Relaxed crystal structures

CoMnSe3 (R3c), relaxed in r2SCAN:
{"group": "R3c", "cell": {"a": 6.261, "c": 16.493}, "sites": [["Mn", "6a", 0, 0, 0.342], ["Co", "6a", 0, 0, 0.1533], ["Se", "18b", 0.3051, 0.9858, 0.2466]]}
